Relaxed surfaces of BaAu2Bi4 (P42/mnm)

Miller indices refer to the conventional cell with roughly a = 9.6 Å, c = 4.7 Å. A slab's termination, or an adsorbate's site, needn't be the most stable one. Unless it was free, the lattice is the bulk crystal's, which may come from another functional.

A (110) slab (8 Au, 4 Ba and 16 Bi atoms), relaxed in r2SCAN:
28
Lattice="4.6253 0 0 0 13.489 0 0 0 28.2873" pbc="T T F"
Bi 2.313 5.19 8.242
Bi 2.313 8.299 8.242
Au 0 0 8.747
Bi 0 2.911 9.022
Bi 0 10.578 9.022
Au 2.313 3.819 10.746
Au 2.313 9.67 10.746
Ba 0 6.745 10.839
Ba 2.313 0 10.991
Bi 0 2.686 12.238
Bi 0 10.803 12.238
Bi 2.313 5.166 13.471
Bi 2.313 8.323 13.471
Au 0 0 13.743
Au 0 6.745 14.544
Bi 2.313 1.578 14.816
Bi 2.313 11.911 14.816
Bi 0 4.058 16.05
Bi 0 9.431 16.05
Ba 2.313 6.745 17.297
Ba 0 0 17.448
Au 2.313 2.925 17.542
Au 2.313 10.564 17.542
Bi 0 3.833 19.265
Bi 0 9.656 19.265
Au 0 6.745 19.54
Bi 2.313 1.555 20.045
Bi 2.313 11.934 20.045

A (110) slab (16 Au, 8 Ba and 32 Bi atoms), relaxed in r2SCAN with the first 28 atoms held:
56
Lattice="9.2506 0 0 0 13.489 0 0 0 28.2873" pbc="T T F"
Bi 2.313 5.19 6.992
Bi 6.938 5.19 6.992
Bi 2.313 8.299 6.992
Bi 6.938 8.299 6.992
Au 0 0 7.497
Au 4.625 0 7.497
Bi 0 2.911 7.772
Bi 4.625 2.911 7.772
Bi 0 10.578 7.772
Bi 4.625 10.578 7.772
Au 2.313 3.819 9.496
Au 6.938 3.819 9.496
Au 2.313 9.67 9.496
Au 6.938 9.67 9.496
Ba 0 6.745 9.589
Ba 4.625 6.745 9.589
Ba 2.313 0 9.741
Ba 6.938 0 9.741
Bi 0 2.686 10.988
Bi 4.625 2.686 10.988
Bi 0 10.803 10.988
Bi 4.625 10.803 10.988
Bi 2.313 5.166 12.221
Bi 6.938 5.166 12.221
Bi 2.313 8.323 12.221
Bi 6.938 8.323 12.221
Au 0 0 12.493
Au 4.625 0 12.493
Au 0.002 6.744 13.321
Au 4.624 6.747 13.32
Bi 2.314 1.582 13.588
Bi 6.936 1.578 13.586
Bi 2.311 11.913 13.588
Bi 6.939 11.91 13.587
Bi 0.003 4.055 14.821
Bi 4.619 4.06 14.817
Bi 0.003 9.433 14.819
Bi 4.619 9.437 14.819
Ba 6.936 6.746 16.049
Ba 2.31 6.746 16.078
Ba 9.249 0.01 16.211
Ba 4.624 13.485 16.209
Au 2.312 2.925 16.318
Au 6.933 2.953 16.308
Au 6.938 10.545 16.308
Au 2.312 10.567 16.318
Bi 9.244 3.813 18.048
Bi 4.625 3.856 18.036
Bi 9.239 9.645 18.037
Bi 4.628 9.687 18.047
Au 9.225 6.729 18.31
Au 4.64 6.772 18.307
Bi 2.331 1.559 18.818
Bi 6.912 1.582 18.81
Bi 2.289 11.93 18.821
Bi 6.954 11.921 18.811

A (110) slab with O2H added as an adsorbate (16 Au, 8 Ba, 32 Bi, 1 H and 2 O atoms), relaxed in r2SCAN with the first 28 atoms held:
59
Lattice="9.2506 0 0 0 13.489 0 0 0 28.2873" pbc="T T F"
Bi 2.313 5.19 6.992
Bi 6.938 5.19 6.992
Bi 2.313 8.299 6.992
Bi 6.938 8.299 6.992
Au 0 0 7.497
Au 4.625 0 7.497
Bi 0 2.911 7.772
Bi 4.625 2.911 7.772
Bi 0 10.578 7.772
Bi 4.625 10.578 7.772
Au 2.313 3.819 9.496
Au 6.938 3.819 9.496
Au 2.313 9.67 9.496
Au 6.938 9.67 9.496
Ba 0 6.745 9.589
Ba 4.625 6.745 9.589
Ba 2.313 0 9.741
Ba 6.938 0 9.741
Bi 0 2.686 10.988
Bi 4.625 2.686 10.988
Bi 0 10.803 10.988
Bi 4.625 10.803 10.988
Bi 2.313 5.166 12.221
Bi 6.938 5.166 12.221
Bi 2.313 8.323 12.221
Bi 6.938 8.323 12.221
Au 0 0 12.493
Au 4.625 0 12.493
Au 4.62 6.773 13.315
Au 0.002 6.754 13.355
Bi 2.368 1.577 13.564
Bi 6.885 1.573 13.572
Bi 2.314 11.903 13.612
Bi 6.938 11.895 13.601
Bi 0.015 4.03 14.756
Bi 4.617 4.052 14.769
Bi 0.001 9.403 14.906
Bi 4.596 9.491 14.927
Ba 0.012 0.197 16.02
Ba 2.307 6.705 16.049
Ba 6.914 6.713 15.994
Au 2.387 2.874 16.306
Au 6.893 2.975 16.276
Au 6.919 10.577 16.437
Ba 4.646 13.362 16.416
Au 2.295 10.575 16.482
Bi 0.014 3.729 18.004
Bi 4.632 3.945 17.997
Bi 9.185 9.198 18.004
Bi 4.627 9.559 18.031
Au 9.179 6.469 18.32
Au 4.638 6.766 18.258
Bi 7.024 1.715 18.842
Bi 7.696 12.08 18.787
O 4.532 0.671 18.92
Bi 2.262 1.619 18.874
Bi 1.524 11.995 18.859
O 4.438 12.669 19.035
H 5.069 12.478 19.752

A (110) slab (8 Au, 4 Ba and 16 Bi atoms), relaxed in r2SCAN+rVV10:
28
Lattice="4.5898 0 0 0 13.3961 0 0 0 28.2072" pbc="T T F"
Bi 2.295 5.15 8.22
Bi 2.295 8.246 8.22
Au 0 0 8.74
Bi 0 2.886 9.004
Bi 0 10.51 9.004
Au 2.295 3.79 10.722
Au 2.295 9.606 10.722
Ba 0 6.698 10.818
Ba 2.295 0 10.979
Bi 0 2.668 12.223
Bi 0 10.728 12.223
Bi 2.295 5.118 13.427
Bi 2.295 8.278 13.427
Au 0 0 13.708
Au 0 6.698 14.499
Bi 2.295 1.58 14.78
Bi 2.295 11.816 14.78
Bi 0 4.03 15.984
Bi 0 9.366 15.984
Ba 2.295 6.698 17.228
Ba 0 0 17.389
Au 2.295 2.908 17.485
Au 2.295 10.488 17.485
Bi 0 3.812 19.204
Bi 0 9.584 19.204
Au 0 6.698 19.467
Bi 2.295 1.548 19.987
Bi 2.295 11.848 19.987

A (110) slab (8 Au, 4 Ba and 16 Bi atoms), relaxed in r2SCAN+rVV10:
28
Lattice="4.5898 0 0 0 13.3961 0 0 0 30.185" pbc="T T F"
Au 0 0 8.725
Bi 2.295 1.671 9.046
Bi 2.295 11.725 9.046
Bi 0 4.11 10.191
Bi 0 9.286 10.191
Au 2.295 2.836 11.645
Au 2.295 10.56 11.645
Ba 0 0 11.845
Ba 2.295 6.698 11.867
Bi 0 4.014 13.237
Bi 0 9.383 13.237
Bi 2.295 1.577 14.402
Bi 2.295 11.82 14.402
Au 0 6.698 14.574
Au 0 0 15.611
Bi 2.295 5.122 15.783
Bi 2.295 8.275 15.783
Bi 0 2.684 16.948
Bi 0 10.712 16.948
Ba 2.295 0 18.318
Ba 0 6.698 18.34
Au 2.295 3.862 18.54
Au 2.295 9.534 18.54
Bi 0 2.588 19.994
Bi 0 10.808 19.994
Bi 2.295 5.027 21.139
Bi 2.295 8.369 21.139
Au 0 6.698 21.46

A (100) slab (16 Au, 8 Ba and 32 Bi atoms), relaxed in r2SCAN+rVV10:
56
Lattice="9.4725 0 0 0 9.1796 0 0 0 34.745" pbc="T T F"
Bi 7.574 5.314 8.151
Bi 7.574 8.455 8.151
Ba 4.262 6.885 8.657
Bi 0.942 2.295 9.456
Bi 0.763 6.885 9.543
Au 2.293 0.002 10.445
Au 2.293 4.587 10.445
Bi 5.99 0.168 10.571
Au 7.92 2.295 10.639
Bi 5.99 4.422 10.571
Au 7.616 6.885 10.673
Bi 3.14 2.295 11.94
Bi 3.082 6.885 12.006
Ba 9.439 0.011 12.672
Ba 9.439 4.579 12.672
Bi 6.419 6.885 13.26
Bi 6.512 2.295 13.493
Bi 4.029 0.006 14.412
Bi 4.029 4.584 14.412
Au 2.011 2.295 14.609
Au 1.99 6.885 14.674
Au 6.764 0.014 15.379
Au 6.764 4.576 15.379
Bi 8.6 6.885 15.553
Bi 8.733 2.295 15.721
Bi 1.783 4.596 16.568
Bi 1.783 9.174 16.568
Ba 4.746 2.295 17.37
Ba 4.726 6.885 17.375
Bi 7.69 0.006 18.177
Bi 7.69 4.584 18.177
Bi 0.739 6.885 19.024
Bi 0.873 2.295 19.192
Au 2.709 4.604 19.366
Au 2.709 9.165 19.366
Au 7.483 2.295 20.071
Au 7.461 6.885 20.136
Bi 5.443 4.596 20.333
Bi 5.443 9.174 20.333
Bi 2.961 6.885 21.252
Bi 3.054 2.295 21.485
Ba 0.033 4.601 22.073
Ba 0.033 9.169 22.073
Bi 6.39 2.295 22.738
Bi 6.332 6.885 22.805
Au 1.857 2.295 24.072
Au 1.553 6.885 24.106
Bi 3.483 4.758 24.174
Bi 3.483 9.012 24.174
Au 7.179 4.592 24.3
Au 7.179 9.177 24.3
Bi 8.709 2.295 25.202
Bi 8.53 6.885 25.289
Ba 5.21 2.295 26.088
Bi 1.899 0.724 26.594
Bi 1.899 3.866 26.594

A (210) slab (12 Au, 6 Ba and 24 Bi atoms), relaxed in r2SCAN+rVV10 with the first 17 atoms held:
42
Lattice="4.5898 0 0 0 21.1811 0 0 0 29.6886" pbc="T T F"
Bi 0 8.578 12.531
Ba 0 4.236 12.726
Bi 0 21.075 12.921
Au 0 18.16 13.316
Au 2.295 6.944 13.629
Bi 2.295 16.302 13.964
Bi 0 13.589 14.201
Bi 2.295 1.923 14.739
Ba 2.295 10.591 14.844
Bi 2.295 19.258 14.95
Bi 0 7.593 15.487
Bi 2.295 4.879 15.724
Au 2.295 14.237 16.06
Au 0 3.021 16.372
Bi 0 0.106 16.767
Ba 0 16.945 16.962
Bi 0 12.603 17.158
Bi 0 16.881 8.075
Au 0 19.661 8.712
Ba 0 13.14 8.862
Au 2.295 15.711 9.356
Bi 2.295 3.635 9.834
Bi 0 1.089 9.907
Bi 2.295 10.595 10.525
Bi 2.295 6.532 10.846
Ba 2.295 19.036 10.829
Bi 0 16.133 11.201
Bi 2.295 13.525 11.577
Au 2.295 1.472 11.759
Au 0 11.534 12.122
Au 0 9.688 17.472
Au 2.295 19.633 17.879
Bi 2.295 7.809 18.126
Bi 0 5.105 18.6
Ba 2.295 2.014 18.804
Bi 2.295 14.662 18.853
Bi 2.295 10.663 18.988
Bi 0 19.981 19.73
Bi 2.295 17.517 19.858
Au 2.295 4.818 20.296
Au 0 1.354 20.962
Bi 0 4.015 21.713

A (311) slab (20 Au, 10 Ba and 40 Bi atoms), relaxed in r2SCAN+rVV10 with the first 28 atoms held:
70
Lattice="10.5259 0 0 4.5217 15.5973 0 0 0 29.2974" pbc="T T F"
Bi 2.832 7.27 12.917
Ba 7.783 10.25 12.97
Bi 12.734 13.229 13.023
Bi 8.095 6.54 13.872
Au 10.6 8.082 13.854
Au 3.706 0.526 14.039
Bi 4.111 10.397 14.046
Bi 11.375 5.169 14.084
Ba 4.522 4.092 14.224
Bi 8.194 3.015 14.364
Au 5.338 7.658 14.409
Bi 9.455 13.384 14.402
Au 8.969 0.101 14.595
Bi 0.948 1.643 14.577
Bi 11.357 10.552 15.426
Bi 6.211 0.913 15.532
Ba 5.782 13.531 15.479
Bi 6.094 9.822 16.38
Au 8.599 11.364 16.362
Au 1.705 3.807 16.548
Bi 9.374 8.45 16.593
Bi 12.635 13.678 16.555
Ba 2.52 7.373 16.733
Bi 2.931 1.068 16.911
Bi 6.193 6.296 16.873
Au 3.336 10.939 16.918
Au 6.968 3.383 17.103
Bi 9.473 4.924 17.085
Bi 7.038 0.386 7.896
Bi 7.909 3.408 9.1
Bi 9.502 14.231 9.093
Bi 9.741 10.596 9.379
Ba 13.017 12.892 9.38
Bi 6.276 12.058 9.456
Bi 3.075 6.6 9.644
Au 12.099 8.929 9.576
Au 8.982 0.845 9.811
Au 7.274 9.351 10.024
Bi 4.933 3.829 10.379
Bi 4.428 9.878 10.493
Ba 9.853 6.776 10.574
Bi 10.031 3.146 11.347
Bi 6.143 7.047 11.419
Au 10.224 12.805 11.451
Bi 2.932 1.828 11.574
Au 2.217 4.665 11.554
Ba 6.47 0.715 11.805
Au 7.325 4.29 11.883
Bi 14.86 15.218 11.918
Bi 11.418 10.212 12.048
Bi 7.499 13.935 11.963
Au 5.011 12.321 12.092
Ba 9.791 1.303 17.807
Bi 9.288 13.733 18.019
Bi 4.192 4.132 18.098
Au 6.446 14.412 18.383
Bi 4.046 13.081 19.048
Bi 6.036 1.437 19.096
Bi 7.376 11.548 19.057
Au 4.481 6.768 19.152
Au 10.401 7.075 19.177
Ba 11.14 10.706 19.166
Au 12.349 14.792 19.201
Bi 11.581 4.493 19.419
Bi 4.214 9.625 19.356
Bi 8.036 8.467 19.639
Ba 7.456 4.863 20.149
Bi 2.218 7.639 20.641
Au 9.816 2.732 20.666
Bi 7.911 0.926 21.431

A (201) slab (16 Au, 8 Ba and 32 Bi atoms), relaxed in r2SCAN+rVV10 with the first 23 atoms held:
56
Lattice="9.4725 0 0 0 13.1906 0 0 0 29.8206" pbc="T T F"
Bi 2.969 4.241 12.147
Bi 7.705 0.343 12.73
Bi 8.707 10.117 12.844
Au 7.454 3.342 13.019
Ba 0 6.388 13.262
Au 2.018 9.435 13.506
Bi 0.765 2.659 13.681
Bi 1.767 12.434 13.795
Bi 6.503 8.535 14.378
Bi 5.502 5.119 14.492
Au 6.755 11.534 14.667
Ba 4.736 1.39 14.91
Au 2.718 4.437 15.154
Bi 3.971 10.851 15.329
Bi 2.969 7.436 15.443
Bi 7.705 3.537 16.026
Bi 8.707 0.121 16.14
Au 7.454 6.536 16.315
Ba 0 9.582 16.558
Au 2.018 12.629 16.802
Bi 0.765 5.853 16.977
Bi 1.767 2.437 17.091
Bi 6.503 11.729 17.674
Bi 5.493 11.67 7.968
Bi 3.087 0.988 8.948
Au 2.996 11.363 9.166
Bi 8.584 6.688 9.383
Bi 7.63 10.083 9.398
Au 7.014 12.883 10.026
Ba 9.349 3.072 10.128
Bi 0.747 12.69 10.323
Bi 1.701 9.172 10.464
Au 1.603 6.212 10.578
Bi 5.463 1.902 11.075
Bi 6.474 5.287 11.107
Au 6.958 8.166 11.432
Au 2.685 1.2 11.807
Ba 4.805 11.183 11.756
Bi 3.887 7.604 11.949
Bi 5.554 8.391 17.737
Au 6.757 1.586 18.017
Ba 4.682 4.714 18.031
Au 2.568 7.746 18.423
Bi 3.989 0.852 18.752
Bi 2.956 10.673 18.801
Au 7.77 9.778 19.303
Bi 7.796 6.84 19.379
Bi 8.625 3.358 19.516
Ba 0.088 12.95 19.678
Au 2.487 3.095 19.8
Bi 1.73 5.843 20.42
Bi 0.807 9.342 20.525
Au 6.364 4.777 20.719
Bi 6.332 1.914 20.896
Ba 4.584 7.88 21.136
Bi 3.907 4.273 21.97
